Relaxed structures: P42/mnm TaO2(100) on R-3c LaCuO3(10-14)

6 cells of TaO2(100) on 2 of LaCuO3(10-14), with [001] along [1-210]; the film is strained by +3.6% and −4.2% in the plane and −0.6% along its normal. The learned potential PET-MAD placed the film on the substrate, for up to three pairs of terminations. DFT then relaxed up to 6 Å on each side of the interface, with the rest of the substrate held and the rest of the film rigid, and the same atoms of each slab alone.

The interface (20 Cu, 20 La, 120 O and 30 Ta atoms), relaxed in r2SCAN+rVV10:
190
Lattice="5.4696 0 0 0 15.3734 0 0 0 40.32" pbc="T T F"
O 1.741 3.692 7.08
O 3.726 7.533 7.086
O 1.741 11.379 7.08
O 3.726 15.22 7.086
Cu 0.138 3.624 8.029
Cu 5.334 7.467 8.03
Cu 0.138 11.311 8.029
Cu 5.334 15.154 8.03
O 0.215 1.701 8.104
La 2.701 1.687 8.1
La 2.767 5.53 8.102
O 5.262 5.546 8.11
O 0.215 9.388 8.104
La 2.701 9.373 8.1
La 2.767 13.217 8.102
O 5.262 13.233 8.11
O 4.037 3.493 9.102
O 1.433 7.339 9.106
O 4.037 11.179 9.102
O 1.433 15.026 9.106
O 1.268 3.834 9.695
O 4.204 7.678 9.696
O 1.268 11.521 9.695
O 4.204 15.365 9.696
O 2.49 1.778 10.764
La 5.467 1.782 10.756
Cu 2.749 3.7 10.787
La 0.003 5.625 10.754
O 2.98 5.619 10.762
Cu 2.72 7.544 10.786
O 2.49 9.465 10.764
La 5.467 9.469 10.756
Cu 2.749 11.387 10.787
La 0.003 13.312 10.754
O 2.98 13.305 10.762
Cu 2.72 15.231 10.786
O 4.237 3.536 11.961
O 1.236 7.379 11.961
O 4.237 11.223 11.961
O 1.236 15.065 11.961
O 3.974 0.062 12.261
O 1.496 3.905 12.261
O 3.974 7.748 12.261
O 1.496 11.592 12.261
O 0.257 1.825 13.484
La 2.735 1.825 13.484
Cu 0 3.746 13.484
La 2.735 5.668 13.484
O 5.212 5.668 13.484
Cu 0 7.59 13.484
O 0.257 9.511 13.484
La 2.735 9.511 13.484
Cu 0 11.433 13.484
La 2.735 13.355 13.484
O 5.212 13.355 13.484
Cu 0 15.276 13.484
O 1.463 7.374 14.685
O 4.032 3.597 14.779
O 3.99 11.272 14.766
O 1.419 15.073 14.818
O 4.2 0.083 14.908
O 1.296 3.956 14.967
O 1.24 11.638 14.986
O 4.292 7.815 15.134
La 5.467 1.874 16.032
O 2.466 1.791 16.077
La 0.061 5.717 16.079
La 5.428 9.736 16.105
Cu 2.76 3.746 16.215
Cu 2.673 11.487 16.218
La 5.468 13.487 16.225
Cu 2.759 15.296 16.197
O 3.068 5.758 16.328
Cu 2.774 7.621 16.264
O 2.487 9.476 16.279
O 2.993 13.425 16.265
O 4.145 0.165 17.627
O 4.18 3.414 17.562
O 3.941 11.331 17.613
O 1.529 3.758 17.75
O 1.462 7.455 17.706
O 1.321 11.667 17.666
O 1.411 15.207 17.727
La 2.727 1.777 18.55
O 5.13 5.74 18.564
La 2.74 5.599 18.73
O 0.093 9.511 18.703
La 2.476 9.617 18.707
Cu 5.352 7.613 18.822
La 2.74 13.357 18.777
O 5.184 13.403 18.886
Cu 5.41 3.866 18.989
Cu 5.378 11.5 18.991
Cu 0.005 15.256 19.157
O 0.283 1.908 19.558
O 3.579 7.72 19.786
O 2.003 11.451 20.728
O 4.715 11.502 20.839
O 1.578 6.43 20.866
O 2.548 14.677 20.906
O 2.572 1.907 20.974
O 0.564 3.888 21.203
O 4.193 5.759 21.248
O 5.056 0.277 21.256
Ta 0.67 1.994 21.446
O 1.999 9.162 21.455
O 4.596 9.197 21.578
Ta 3.296 7.529 21.661
Ta 0.589 10.587 22.02
Ta 3.326 10.746 22.047
Ta 3.348 0.398 22.084
Ta 0.422 5.636 22.122
O 4.742 1.993 22.95
O 4.756 7.028 23.104
O 1.861 1.568 23.208
O 1.957 6.84 23.174
O 1.948 11.659 23.242
O 4.662 11.642 23.294
O 0.581 14.067 23.441
O 3.229 4.109 23.641
O 3.27 9.211 23.59
O 3.325 14.419 23.573
O 0.567 4.323 23.694
O 0.586 9.4 23.687
Ta 1.911 3.035 24.561
Ta 4.608 3.09 24.575
Ta 1.878 8.164 24.617
Ta 4.705 13.239 24.559
Ta 1.936 13.252 24.56
Ta 4.699 8.223 24.669
O 3.293 1.949 25.623
O 0.499 1.976 25.677
O 0.534 7.024 25.701
O 3.314 7.07 25.719
O 0.588 12.188 25.679
O 3.305 12.186 25.703
O 4.669 4.505 26.003
O 4.665 9.641 26.016
O 1.928 14.72 25.953
O 4.667 14.706 25.97
O 1.924 4.423 26.074
O 1.939 9.572 26.065
Ta 0.562 0.487 27.05
Ta 3.296 0.487 27.05
Ta 0.562 5.612 27.05
Ta 3.296 5.612 27.05
Ta 0.562 10.736 27.05
Ta 3.296 10.736 27.05
O 1.927 1.572 28.183
O 4.662 1.572 28.183
O 1.927 6.697 28.183
O 4.662 6.697 28.183
O 1.927 11.821 28.183
O 4.662 11.821 28.183
O 0.564 4.181 28.472
O 3.299 4.181 28.472
O 0.564 9.306 28.472
O 3.299 9.306 28.472
O 0.564 14.43 28.472
O 3.299 14.43 28.472
Ta 1.931 3.032 29.493
Ta 4.665 3.032 29.493
Ta 1.931 8.156 29.493
Ta 4.665 8.156 29.493
Ta 1.931 13.281 29.493
Ta 4.665 13.281 29.493
O 0.562 1.951 30.667
O 3.297 1.951 30.667
O 0.562 7.076 30.667
O 3.297 7.076 30.667
O 0.562 12.2 30.667
O 3.297 12.2 30.667
O 1.927 4.36 31.055
O 4.661 4.36 31.055
O 1.927 9.484 31.055
O 4.661 9.484 31.055
O 1.927 14.608 31.055
O 4.661 14.608 31.055
Ta 0.562 0.49 31.881
Ta 3.297 0.49 31.881
Ta 0.562 5.615 31.881
Ta 3.297 5.615 31.881
Ta 0.562 10.739 31.881
Ta 3.297 10.739 31.881
O 1.927 0.769 33.227
O 4.662 0.769 33.227
O 1.927 5.894 33.227
O 4.662 5.894 33.227
O 1.927 11.018 33.227
O 4.662 11.018 33.227

The strained slab of P42/mnm TaO2(100) alone (60 O and 30 Ta atoms), relaxed in r2SCAN+rVV10:
90
Lattice="5.4696 0 0 0 15.3734 0 0 0 25.6" pbc="T T F"
O 4.673 0.551 6.56
O 4.673 5.678 6.56
O 4.672 10.802 6.56
O 1.938 4.834 6.894
O 1.938 9.96 6.894
O 1.938 15.086 6.894
Ta 0.509 0.435 7.962
Ta 3.366 0.435 7.962
Ta 0.509 5.559 7.961
Ta 3.366 5.56 7.961
Ta 0.509 10.684 7.961
Ta 3.366 10.684 7.961
O 1.937 1.645 8.78
O 1.937 6.77 8.781
O 1.937 11.894 8.781
O 4.672 1.708 8.897
O 4.672 6.832 8.898
O 4.672 11.957 8.897
O 0.55 4.115 9.24
O 3.324 4.115 9.242
O 0.55 9.239 9.24
O 3.324 9.239 9.242
O 0.55 14.364 9.24
O 3.324 14.364 9.242
Ta 1.936 3.02 10.365
Ta 4.673 3.019 10.401
Ta 1.936 8.145 10.365
Ta 4.673 8.143 10.401
Ta 1.936 13.269 10.365
Ta 4.673 13.268 10.401
O 0.587 1.856 11.425
O 3.287 1.858 11.423
O 0.587 6.981 11.425
O 3.287 6.982 11.423
O 0.587 12.105 11.425
O 3.287 12.107 11.423
O 1.936 4.412 11.737
O 4.671 4.461 11.731
O 1.936 9.537 11.737
O 4.671 9.585 11.731
O 1.936 14.662 11.737
O 4.671 14.71 11.731
Ta 0.569 0.446 12.828
Ta 3.304 0.446 12.828
Ta 0.569 5.571 12.828
Ta 3.304 5.571 12.828
Ta 0.569 10.695 12.828
Ta 3.304 10.695 12.828
O 1.935 1.532 13.961
O 4.67 1.532 13.961
O 1.935 6.656 13.961
O 4.67 6.656 13.961
O 1.935 11.78 13.961
O 4.67 11.78 13.961
O 0.572 4.141 14.25
O 3.306 4.141 14.25
O 0.572 9.265 14.25
O 3.306 9.265 14.25
O 0.572 14.389 14.25
O 3.306 14.389 14.25
Ta 1.938 2.991 15.27
Ta 4.673 2.991 15.27
Ta 1.938 8.115 15.27
Ta 4.673 8.115 15.27
Ta 1.938 13.24 15.27
Ta 4.673 13.24 15.27
O 0.57 1.91 16.444
O 3.305 1.91 16.444
O 0.57 7.035 16.444
O 3.305 7.035 16.444
O 0.57 12.159 16.444
O 3.305 12.159 16.444
O 1.934 4.319 16.833
O 4.669 4.319 16.833
O 1.934 9.443 16.833
O 4.669 9.443 16.833
O 1.934 14.568 16.833
O 4.669 14.568 16.833
Ta 0.569 0.45 17.659
Ta 3.304 0.45 17.659
Ta 0.569 5.574 17.659
Ta 3.304 5.574 17.659
Ta 0.569 10.699 17.659
Ta 3.304 10.699 17.659
O 1.935 0.729 19.005
O 4.67 0.729 19.005
O 1.935 5.853 19.005
O 4.67 5.853 19.005
O 1.935 10.977 19.005
O 4.67 10.977 19.005

The interface (20 Cu, 20 La, 120 O and 30 Ta atoms), relaxed in r2SCAN+rVV10:
190
Lattice="5.4696 0 0 0 15.3734 0 0 0 40.32" pbc="T T F"
O 4.43 3.675 7.14
O 4.43 11.362 7.14
O 4.425 7.635 7.185
O 4.425 15.322 7.185
Cu 2.828 3.725 8.121
Cu 2.809 7.594 8.121
Cu 2.828 11.412 8.121
Cu 2.809 15.28 8.121
O 2.447 1.823 8.181
La 5.385 1.808 8.243
La 5.31 5.649 8.176
O 2.877 5.662 8.241
O 2.447 9.509 8.181
La 5.385 9.495 8.243
O 2.877 13.349 8.241
La 5.31 13.336 8.176
O 1.282 7.429 9.226
O 1.282 15.116 9.226
O 1.38 3.905 9.353
O 1.38 11.591 9.353
O 4.1 3.575 9.677
O 4.1 11.262 9.677
O 4.008 0.065 9.775
O 4.008 7.751 9.775
La 2.696 5.646 10.803
O 5.239 5.677 10.838
La 2.696 13.332 10.803
O 5.239 13.364 10.838
O 0.277 1.839 10.897
La 2.727 1.82 10.876
Cu 0 3.753 10.897
Cu 0.023 7.599 10.875
O 0.277 9.526 10.897
La 2.727 9.507 10.876
Cu 0 11.44 10.897
Cu 0.023 15.286 10.875
O 1.502 7.401 12.048
O 1.502 15.088 12.048
O 4.006 3.593 12.178
O 4.006 11.28 12.178
O 4.231 0.11 12.34
O 1.239 3.954 12.34
O 4.231 7.797 12.34
O 1.239 11.64 12.34
La 0 1.873 13.563
O 2.478 1.873 13.563
Cu 2.735 3.795 13.563
La 0 5.716 13.563
O 2.992 5.716 13.563
Cu 2.735 7.638 13.563
La 0 9.56 13.563
O 2.478 9.56 13.563
Cu 2.735 11.482 13.563
La 0 13.403 13.563
O 2.992 13.403 13.563
Cu 2.735 15.325 13.563
O 4.197 11.324 14.79
O 1.243 15.164 14.818
O 4.145 3.647 14.915
O 1.323 7.469 14.938
O 3.981 0.131 15.042
O 1.447 4.021 15.049
O 3.998 7.833 15.013
O 1.495 11.608 15.149
La 2.7 9.573 16.118
La 2.799 13.433 16.065
La 2.763 1.954 16.174
La 2.694 5.784 16.188
O 0.304 1.942 16.347
O 5.151 5.782 16.321
Cu 5.431 11.457 16.312
O 5.263 13.388 16.271
Cu 0.06 15.342 16.269
Cu 0.033 3.883 16.358
Cu 5.408 7.644 16.371
O 0.191 9.525 16.357
O 3.868 11.325 17.417
O 1.562 15.002 17.591
O 4.394 0.115 17.772
O 4.163 3.734 17.816
O 1.369 4.286 17.87
O 3.937 7.722 17.897
O 1.259 7.591 18.054
O 0.972 11.493 18.142
O 2.387 1.845 18.627
La 5.45 1.942 18.784
La 5.353 9.514 18.846
La 0.057 13.509 18.756
La 5.368 5.785 18.941
Cu 2.713 11.806 18.879
Cu 2.74 0.062 18.971
Cu 2.685 3.633 19.165
Cu 2.696 7.737 19.369
O 3.124 13.572 19.429
O 3.017 10.091 19.725
O 3.099 5.298 20.248
O 3.999 0.192 20.653
O 5.149 7.453 20.744
O 2.119 2.956 21.047
O 1.321 14.353 20.973
O 4.684 12.67 21.146
O 4.635 2.563 21.233
O 2.156 8.349 21.188
O 0.031 4.775 21.321
O 4.981 9.885 21.435
Ta 3.289 14.096 21.379
O 2.021 11.879 21.476
Ta 3.081 10.148 21.593
Ta 3.622 4.31 21.732
Ta 0.468 8.18 22.21
Ta 0.697 3.019 22.258
Ta 0.67 13.065 22.293
O 3.612 5.993 23.082
O 4.797 14.328 23.086
O 2.125 4.071 23.225
O 1.836 9.526 23.151
O 2.184 14.209 23.224
O 3.593 11.307 23.335
O 0.79 1.371 23.427
O 0.803 6.659 23.48
O 3.477 1.336 23.556
O 4.895 3.835 23.556
O 4.75 8.848 23.681
O 0.707 11.837 23.808
Ta 2.154 0.338 24.547
Ta 4.844 0.373 24.524
Ta 4.92 5.518 24.556
Ta 2.239 5.551 24.563
Ta 4.889 10.494 24.617
Ta 2.207 10.681 24.692
O 0.743 14.656 25.629
O 0.883 4.476 25.734
O 3.508 4.459 25.742
O 3.53 14.713 25.68
O 0.898 9.602 25.8
O 4.914 1.842 25.934
O 2.18 7.079 25.854
O 3.46 9.647 25.858
O 2.176 12.235 25.892
O 2.148 1.806 25.971
O 4.896 6.967 25.973
O 4.867 12.035 26.064
Ta 0.8 2.963 27.033
Ta 3.535 2.963 27.033
Ta 0.8 8.087 27.033
Ta 3.535 8.087 27.033
Ta 0.8 13.212 27.033
Ta 3.535 13.212 27.033
O 2.166 4.048 28.166
O 4.901 4.048 28.166
O 2.166 9.172 28.166
O 4.901 9.172 28.166
O 2.166 14.297 28.166
O 4.901 14.297 28.166
O 0.802 1.532 28.455
O 3.537 1.532 28.455
O 0.802 6.657 28.455
O 3.537 6.657 28.455
O 0.802 11.781 28.455
O 3.537 11.781 28.455
Ta 2.169 0.383 29.475
Ta 4.904 0.383 29.475
Ta 2.169 5.507 29.475
Ta 4.904 5.507 29.475
Ta 2.169 10.632 29.475
Ta 4.904 10.632 29.475
O 0.801 4.427 30.649
O 3.535 4.427 30.649
O 0.801 9.551 30.649
O 3.535 9.551 30.649
O 0.801 14.676 30.649
O 3.535 14.676 30.649
O 2.165 1.711 31.038
O 4.9 1.711 31.038
O 2.165 6.835 31.038
O 4.9 6.835 31.038
O 2.165 11.96 31.038
O 4.9 11.96 31.038
Ta 0.8 2.966 31.864
Ta 3.535 2.966 31.864
Ta 0.8 8.091 31.864
Ta 3.535 8.091 31.864
Ta 0.8 13.215 31.864
Ta 3.535 13.215 31.864
O 2.166 3.245 33.21
O 4.901 3.245 33.21
O 2.166 8.369 33.21
O 4.901 8.369 33.21
O 2.166 13.494 33.21
O 4.901 13.494 33.21
